Relaxed crystal structures

Hg2SnSe4 (I-4), relaxed in PBE:
{"group": "I-4", "cell": {"a": 5.931, "c": 11.964}, "sites": [["Hg", "2a", 0, 0, 0], ["Hg", "2c", 0, 0.5, 0.25], ["Sn", "2b", 0, 0, 0.5], ["Se", "8g", 0.2105, 0.2695, 0.6348]]}

CdAl2Se4 (I-4), relaxed in PBE:
{"group": "I-4", "cell": {"a": 5.868, "c": 10.876}, "sites": [["Cd", "2a", 0, 0, 0], ["Al", "2c", 0, 0.5, 0.25], ["Al", "2b", 0, 0, 0.5], ["Se", "8g", 0.23, 0.2316, 0.6369]]}

MgGa2Se4 (I-4), relaxed in PBE:
{"group": "I-4", "cell": {"a": 5.815, "c": 10.944}, "sites": [["Mg", "2a", 0, 0, 0], ["Ga", "2c", 0, 0.5, 0.25], ["Ga", "2b", 0, 0, 0.5], ["Se", "8g", 0.2328, 0.2434, 0.6348]]}

MgAl2Se4 (I-4), relaxed in PBE:
{"group": "I-4", "cell": {"a": 5.815, "c": 10.832}, "sites": [["Mg", "2a", 0, 0, 0], ["Al", "2c", 0, 0.5, 0.25], ["Al", "2b", 0, 0, 0.5], ["Se", "8g", 0.2351, 0.2372, 0.6338]]}

ZnAl2Se4 (I-4), relaxed in PBE:
{"group": "I-4", "cell": {"a": 5.629, "c": 10.98}, "sites": [["Zn", "2a", 0, 0, 0], ["Al", "2c", 0, 0.5, 0.25], ["Al", "2b", 0, 0, 0.5], ["Se", "8g", 0.2374, 0.2516, 0.632]]}

BeAl2Se4 (I-4), relaxed in PBE:
{"group": "I-4", "cell": {"a": 5.41, "c": 10.91}, "sites": [["Be", "2a", 0, 0, 0], ["Al", "2c", 0, 0.5, 0.25], ["Al", "2b", 0, 0, 0.5], ["Se", "8g", 0.2513, 0.2736, 0.6253]]}

CaAl2Se4 (I-4), relaxed in PBE:
{"group": "I-4", "cell": {"a": 6.586, "c": 8.854}, "sites": [["Ca", "2a", 0, 0, 0], ["Al", "2c", 0, 0.5, 0.25], ["Al", "2b", 0, 0, 0.5], ["Se", "8g", 0.2287, 0.2043, 0.6482]]}

SrAl2Se4 (I-4), relaxed in PBE:
{"group": "I-4", "cell": {"a": 6.845, "c": 8.498}, "sites": [["Sr", "2a", 0, 0, 0], ["Al", "2c", 0, 0.5, 0.25], ["Al", "2b", 0, 0, 0.5], ["Se", "8g", 0.2242, 0.189, 0.6566]]}

SrMgSiSe4 (I-4), relaxed in PBE:
{"group": "I-4", "cell": {"a": 6.925, "c": 8.05}, "sites": [["Sr", "2a", 0, 0, 0], ["Mg", "2c", 0, 0.5, 0.25], ["Si", "2b", 0, 0, 0.5], ["Se", "8g", 0.1923, 0.193, 0.6633]]}

CdGa2Se4 (I-4), relaxed in PBE:
{"group": "I-4", "cell": {"a": 5.868, "c": 10.977}, "sites": [["Cd", "2a", 0, 0, 0], ["Ga", "2c", 0, 0.5, 0.25], ["Ga", "2b", 0, 0, 0.5], ["Se", "8g", 0.2275, 0.2383, 0.6378]]}

MgAl2Se4 (R-3m), relaxed in PBE:
{"group": "R-3m", "cell": {"a": 3.92, "c": 41.917}, "sites": [["Mg", "3a", 0, 0, 0], ["Al", "6c", 0, 0, 0.4226], ["Se", "6c", 0, 0, 0.3675], ["Se", "6c", 0, 0, 0.7815]]}
